Relaxed surfaces of ScLiGe (P-62m)

Miller indices refer to the conventional cell with roughly a = 6.7 Å, c = 4.0 Å. A slab's termination, or an adsorbate's site, needn't be the most stable one. Unless it was free, the lattice is the bulk crystal's, which may come from another functional.

A (11-21) slab (12 Ge, 12 Li and 12 Sc atoms), relaxed in r2SCAN with the first 18 atoms held:
36
Lattice="7.8166 0 0 -0.7429 7.7812 0 0 0 24.0097" pbc="T T F"
Ge 6.019 0.888 10.029
Ge 0.312 6.076 10.029
Sc 6.678 3.643 10.208
Sc 2.992 6.994 10.208
Li 3.833 2.204 10.633
Li 1.829 4.026 10.633
Sc 0.882 0.97 10.961
Ge 4.221 4.643 11.319
Li 5.944 6.538 11.401
Ge 3.165 0.616 12.609
Ge 0.312 3.21 12.609
Sc 5.845 1.534 12.788
Sc 0.971 5.964 12.788
Li 5.944 4.525 13.213
Li 3.94 6.347 13.213
Sc 2.992 3.291 13.54
Ge 6.331 6.964 13.898
Li 0.98 1.078 13.98
Ge 6.193 3.812 7.496
Ge 3.206 6.527 7.496
Sc 4.521 1.422 7.753
Sc 0.986 4.635 7.753
Li 7.556 1.765 7.975
Li 1.039 7.69 7.975
Sc 5.708 6.279 8.526
Li 3.822 4.204 8.654
Ge 2.061 2.267 8.752
Ge 5.314 2.934 15.25
Ge 2.415 5.569 15.25
Sc 3.726 0.573 15.287
Sc 0.217 3.764 15.287
Sc 5.002 5.502 15.741
Li 6.912 1.04 15.951
Li 0.378 6.98 15.951
Ge 1.549 1.704 16.262
Li 3.131 3.444 16.746

A (20-21) slab (30 Ge, 30 Li and 30 Sc atoms), relaxed in r2SCAN with the first 28 atoms held:
90
Lattice="10.5159 0 0 -4.2416 12.6659 0 0 0 26.6787" pbc="T T F"
Sc -0.191 4.974 11.311
Sc -2.312 11.307 11.311
Ge 2.585 4.387 11.376
Ge 0.464 10.72 11.376
Li 7.346 4.109 12.161
Li 5.226 10.442 12.161
Ge 2.585 0.866 12.947
Ge 0.464 7.199 12.947
Sc 4.448 3.006 13.012
Sc 2.327 9.339 13.012
Sc 10.325 0.425 13.339
Li 7.346 1.636 13.265
Ge 9.411 3.152 13.339
Sc 8.204 6.758 13.339
Li 5.226 7.969 13.265
Ge 7.291 9.485 13.339
Li 1.457 3.185 13.414
Li -0.664 9.518 13.414
Ge 5.722 5.438 13.732
Sc 2.946 6.025 13.666
Ge 3.601 11.771 13.732
Sc 0.825 12.358 13.666
Li -0.032 5.16 14.517
Li -2.153 11.493 14.517
Ge 5.722 1.916 15.302
Ge 3.601 8.249 15.302
Sc 7.585 4.057 15.368
Sc 5.464 10.389 15.368
Li -0.907 8.343 7.407
Ge 2.689 11.549 8.217
Li 5.474 1.137 8.308
Ge 4.832 5.157 8.251
Li 3.333 7.298 8.318
Li -3.197 12.213 8.339
Li -1.116 5.71 8.456
Sc 8.503 0.996 8.718
Sc 1.962 4.579 8.668
Sc 6.369 7.317 8.728
Sc -0.155 11.22 8.728
Ge 2.97 0.943 8.79
Ge 0.839 7.057 8.758
Ge -2.691 9.683 8.86
Ge -0.632 3.318 9.021
Sc 7.154 4.034 9.135
Sc 5.03 10.4 9.067
Li 2.038 9.345 9.574
Li 4.205 3.034 9.714
Sc -0.808 8.265 10.548
Sc 1.287 1.938 10.597
Ge 7.834 6.167 10.644
Ge 5.719 12.478 10.626
Ge 6.33 2.067 10.836
Ge 4.209 8.425 10.767
Li 4.216 0.608 10.944
Li 2.102 6.915 10.894
Sc 5.018 5.687 11.032
Sc 2.897 12.001 11.015
Li 6.768 8.553 11.116
Li 8.871 2.179 11.154
Li -0.078 2.714 15.531
Li -2.255 9.041 15.553
Sc 3.002 1.48 15.656
Sc 0.882 7.813 15.653
Li 2.436 10.585 15.738
Li 4.602 4.224 15.779
Ge 2.031 4.161 15.872
Ge -0.149 10.473 15.884
Ge 0.462 0.162 16.046
Ge -1.655 6.501 16.041
Sc 8.233 0.747 16.08
Sc 6.096 7.051 16.131
Li 0.989 12.525 16.971
Li 3.184 6.206 17.098
Sc 0.185 5.237 17.569
Sc -1.993 11.554 17.588
Ge 8.952 3.004 17.663
Ge 6.726 9.317 17.814
Ge 5.52 5.087 17.915
Sc -1.203 8.316 17.949
Sc 3.785 9.032 17.948
Ge 3.235 11.612 17.89
Sc 0.94 1.974 17.96
Sc 6.114 2.434 18.013
Li 7.889 5.199 18.226
Li 3.383 3.782 18.344
Li 5.615 11.653 18.339
Ge 3.464 1.171 18.438
Li 1.121 10.256 18.389
Ge 1.326 7.576 18.452
Li 6.113 7.169 19.266

A (11-20) slab (12 Ge, 12 Li and 12 Sc atoms), relaxed in r2SCAN with the first 15 atoms held:
36
Lattice="4.0614 0 0 0 11.5677 0 0 0 28.1315" pbc="T T F"
Sc 0 0 11.764
Ge 2.031 1.928 12.227
Ge 0 5.784 12.227
Ge 2.031 9.64 12.227
Li 2.031 4.43 13.009
Li 2.031 7.138 13.009
Li 2.031 0 14.003
Sc 0 2.491 14.129
Sc 0 9.077 14.129
Sc 0 5.784 15.103
Ge 0 0 15.567
Ge 2.031 3.856 15.567
Ge 2.031 7.712 15.567
Li 2.031 1.354 16.348
Li 2.031 10.213 16.348
Sc 0 2.362 7.712
Sc 0 9.205 7.712
Sc 0 5.784 8.631
Ge 2.031 3.825 8.733
Ge 2.031 7.743 8.733
Ge 0 0 8.92
Li 2.031 1.33 9.692
Li 2.031 10.238 9.692
Li 2.031 5.784 10.687
Sc 0 3.263 10.833
Sc 0 8.305 10.833
Li 2.031 5.784 17.324
Sc 0 3.277 17.573
Sc 0 8.291 17.573
Sc 0 0 18.401
Ge 0 5.784 18.845
Ge 2.031 1.841 18.883
Ge 2.031 9.727 18.883
Li 2.031 4.277 19.851
Li 2.031 7.291 19.851
Li 2.031 0 20.707

A (10-11) slab (24 Ge, 24 Li and 24 Sc atoms), relaxed in r2SCAN with the first 26 atoms held:
72
Lattice="7.8166 0 0 2.1103 12.077 0 0 0 28.1952" pbc="T T F"
Ge 8.129 3.841 11.882
Ge 5.276 9.879 11.882
Ge 4.221 1.994 12.436
Sc 2.596 5.432 12.436
Ge 9.184 8.033 12.436
Sc 7.559 11.471 12.436
Ge 0.312 0.148 12.99
Ge 5.276 6.186 12.99
Li 6.612 2.259 13.319
Li 3.759 8.298 13.319
Sc 1.763 2.424 13.867
Sc 6.727 8.462 13.867
Li 4.608 3.907 14.098
Li 1.754 9.945 14.098
Sc 7.559 5.162 14.328
Sc 4.706 11.201 14.328
Li 4.608 1.312 14.876
Li 1.754 7.351 14.876
Ge 2.422 4.838 15.206
Ge 7.386 10.876 15.206
Sc 7.559 0.391 15.76
Ge 6.331 2.991 15.76
Sc 4.706 6.43 15.76
Ge 3.478 9.03 15.76
Ge 2.422 1.145 16.313
Ge 7.386 7.183 16.313
Li 5.164 7.917 7.401
Sc 3.604 2.971 8.069
Sc 8.53 9.101 8.066
Li 2.482 11.614 8.064
Li 5.473 5.264 8.214
Ge 6.158 2.868 8.611
Ge 3.285 9.071 8.555
Ge 7.047 7.035 8.963
Ge 2.068 1.062 9.09
Sc 8.348 4.375 9.199
Sc 5.427 10.64 9.244
Ge 3.204 5.127 9.616
Ge 8.127 11.185 9.642
Li 1.736 7.206 9.905
Li 4.597 1.203 10.004
Sc 7.518 1.428 10.516
Sc 4.642 7.485 10.488
Li 2.506 2.896 10.834
Li 7.438 8.916 10.796
Sc 5.453 4.134 11.021
Sc 2.593 10.223 10.99
Li 7.458 6.359 11.508
Li 2.492 0.34 11.573
Li 5.848 9.32 16.632
Li 0.907 3.259 16.675
Sc 3.897 3.4 17.18
Sc 8.823 9.47 17.199
Li 6.756 4.902 17.402
Li 3.87 10.928 17.358
Sc 4.682 0.088 17.683
Sc 1.812 6.143 17.705
Li 6.761 2.177 18.241
Li 3.82 8.241 18.232
Ge 4.546 5.791 18.582
Ge 9.54 11.821 18.553
Sc 1.883 1.319 18.994
Sc 6.681 7.554 18.952
Ge 5.534 10.115 19.128
Ge 8.491 3.988 19.208
Ge 4.443 2.058 19.587
Ge 1.437 8.196 19.635
Li 3.019 4.105 19.986
Sc 5.958 4.113 20.113
Sc 3.076 10.181 20.138
Li 7.815 10.434 20.128
Li 1.14 6.006 20.779

A (10-10) slab (9 Ge, 9 Li and 9 Sc atoms), relaxed in r2SCAN with the first 13 atoms held:
27
Lattice="4.0614 0 0 0 6.6786 0 0 0 30.8974" pbc="T T F"
Sc 0 0.463 11.88
Ge 0 3.339 11.88
Li 2.031 4.903 11.88
Li 2.031 2.557 13.234
Ge 2.031 0 13.808
Sc 0 4.777 14.37
Sc 0 1.438 15.173
Ge 2.031 3.339 15.736
Li 2.031 5.897 16.309
Ge 0 0 17.663
Li 2.031 1.564 17.663
Sc 0 3.803 17.663
Li 2.031 5.897 19.018
Li 2.031 5.853 7.288
Ge 2.031 3.413 8.129
Sc 0 1.71 8.759
Sc 0 4.81 9.413
Ge 2.031 0.069 9.878
Li 2.031 2.601 10.594
Ge 2.031 3.324 19.558
Sc 0 1.453 20.151
Sc 0 4.699 20.996
Ge 2.031 6.624 21.618
Li 2.031 2.473 22.003
Ge 0 3.146 23.221
Sc 0 0.559 23.283
Li 2.031 4.623 23.54

A (30-31) slab (36 Ge, 36 Li and 36 Sc atoms), relaxed in r2SCAN:
108
Lattice="6.6786 0 0 0 26.9747 0 0 0 25.3501" pbc="T T F"
Sc 2.831 26.726 7.413
Li 0.722 24.396 7.466
Ge 0.227 26.775 7.503
Li 4.136 11.296 7.787
Li 5.471 1.896 8.118
Ge 3.275 24.156 8.175
Ge 3.3 6.577 8.345
Li 1.818 15.293 8.297
Ge 6.607 19.888 8.253
Sc 5.047 22.07 8.348
Ge 6.631 10.784 8.444
Li 4.048 19.211 8.425
Sc 1.742 8.775 8.493
Li 0.737 5.912 8.583
Sc 1.735 21.876 8.733
Sc 5.098 8.541 8.918
Sc 2.863 3.906 9.206
Sc 6.146 17.257 9.284
Li 0.913 1.244 9.406
Li 4.251 14.58 9.439
Ge 3.503 16.899 9.361
Sc 5.272 25.887 9.434
Ge 0.236 3.587 9.475
Ge 3.413 1.092 9.769
Li 1.803 18.908 9.881
Li 5.161 5.532 9.984
Sc 1.694 12.328 9.968
Ge 6.635 23.468 9.989
Ge 0.016 14.528 10.073
Ge 3.293 10.087 10.237
Sc 1.839 25.573 10.204
Li 4.04 23.314 10.537
Sc 5.239 12.06 10.563
Ge 3.381 20.83 10.611
Ge 0.027 7.4 10.842
Li 0.714 9.786 10.808
Sc 6.233 20.75 10.951
Sc 2.897 7.337 11.082
Sc 5.28 2.631 11.325
Li 4.108 18.453 11.28
Li 0.8 5.038 11.385
Sc 1.927 16.073 11.375
Ge 0.013 0.168 11.683
Li 1.76 22.644 11.708
Ge 3.378 4.696 11.809
Ge 3.339 13.632 11.843
Ge 0.018 18.162 11.819
Sc 1.857 2.323 11.975
Li 5.103 9.186 11.952
Sc 5.204 15.781 12.097
Li 4.108 26.943 12.151
Li 0.755 13.513 12.483
Sc 6.192 24.51 12.508
Ge 3.312 24.465 12.579
Sc 2.852 10.992 12.842
Ge 6.651 11.037 12.771
Li 4.094 21.989 12.867
Li 0.768 8.559 13.199
Sc 1.865 19.72 13.253
Sc 5.197 6.203 13.375
Li 1.764 26.315 13.398
Ge 0.039 3.831 13.541
Ge 3.357 17.339 13.531
Ge 0 21.869 13.507
Li 5.099 12.857 13.642
Ge 3.353 8.359 13.667
Li 4.139 3.489 13.966
Sc 1.94 5.896 14.025
Sc 5.267 19.429 13.975
Li 0.769 17.049 14.07
Sc 6.236 1.19 14.269
Sc 2.894 14.751 14.399
Ge 3.366 1.127 14.508
Li 4.054 25.715 14.542
Ge 0.042 14.671 14.739
Li 0.7 12.188 14.813
Sc 1.9 23.442 14.787
Sc 5.178 9.928 15.146
Ge 6.632 25.415 15.113
Ge 3.356 20.974 15.277
Li 1.822 2.995 15.366
Ge 3.295 12.034 15.361
Sc 5.033 23.174 15.382
Li 5.142 16.594 15.469
Ge 0.073 7.435 15.582
Ge 3.575 4.94 15.875
Li 4.253 7.283 15.944
Sc 1.933 9.615 15.916
Li 0.912 20.921 15.911
Ge 0.164 18.602 15.989
Sc 6.202 4.62 16.144
Sc 2.807 18.245 16.066
Sc 1.758 26.961 16.432
Sc 5.074 13.625 16.618
Li 4.076 2.615 16.767
Li 0.708 16.291 16.925
Ge 3.292 24.717 16.906
Sc 5.081 26.726 16.857
Ge 6.639 1.95 17.005
Sc 1.708 13.431 17.002
Ge 3.268 15.613 17.097
Li 5.157 20.208 17.053
Li 2.132 6.63 17.232
Ge 6.614 11.345 17.175
Li 0.797 24.206 17.563
Ge 3.566 8.727 17.847
Sc 6.17 8.776 17.937
Li 4.061 11.105 17.884

A (21-31) slab (18 Ge, 18 Li and 18 Sc atoms), relaxed in r2SCAN with the first 22 atoms held:
54
Lattice="7.8166 0 0 1.3673 10.4266 0 0 0 26.1826" pbc="T T F"
Li 5.944 6.129 10.972
Ge 6.331 8.662 11.033
Sc 5.845 3.126 11.3
Ge 3.165 2.192 11.354
Sc 2.992 5.015 11.594
Sc 3.082 10.306 12.129
Li 4.682 0.355 12.446
Li 0.98 2.979 12.568
Ge 2.422 7.592 12.637
Li 8.054 9.016 12.897
Ge 7.074 1.122 12.958
Sc 7.955 6.013 13.225
Ge 5.276 5.079 13.279
Sc 5.102 7.902 13.519
Sc 3.825 2.766 14.054
Li 6.793 3.242 14.371
Li 3.091 5.867 14.493
Ge 3.165 0.053 14.562
Li 0.98 1.477 14.822
Ge 1.367 4.01 14.883
Sc 2.249 8.9 15.15
Ge 7.386 7.967 15.203
Ge 8.164 6.951 7.508
Sc 2.9 7.685 7.632
Sc 8.021 9.652 8.025
Sc 6.616 4.654 8.361
Li 1.789 5.017 8.454
Li 5.914 7.612 8.631
Ge 6.055 1.854 8.689
Li 3.883 3.223 8.933
Ge 4.154 5.721 9.066
Ge 2.562 9.752 9.343
Sc 3.821 0.273 9.512
Sc 0.751 2.04 9.876
Sc 0.987 7.408 10.259
Li 3.96 7.88 10.517
Ge 8.125 4.678 10.645
Li 6.687 0.087 10.705
Sc 5.809 0.339 15.654
Sc 5.857 5.673 16.081
Li 1.126 6.129 16.234
Li 5.229 8.736 16.303
Ge 5.147 2.937 16.524
Ge 3.504 7.055 16.703
Sc 3.019 1.221 17.036
Li 3.086 4.543 17.089
Ge 0.319 0.461 17.219
Sc 7.78 3.266 17.173
Sc 8.039 8.392 17.845
Ge 7.537 5.694 18.269
Li 3.337 9.176 18.32
Ge 5.832 9.824 18.376
Li 5.985 1.308 18.623
Li 5.37 7.146 18.798
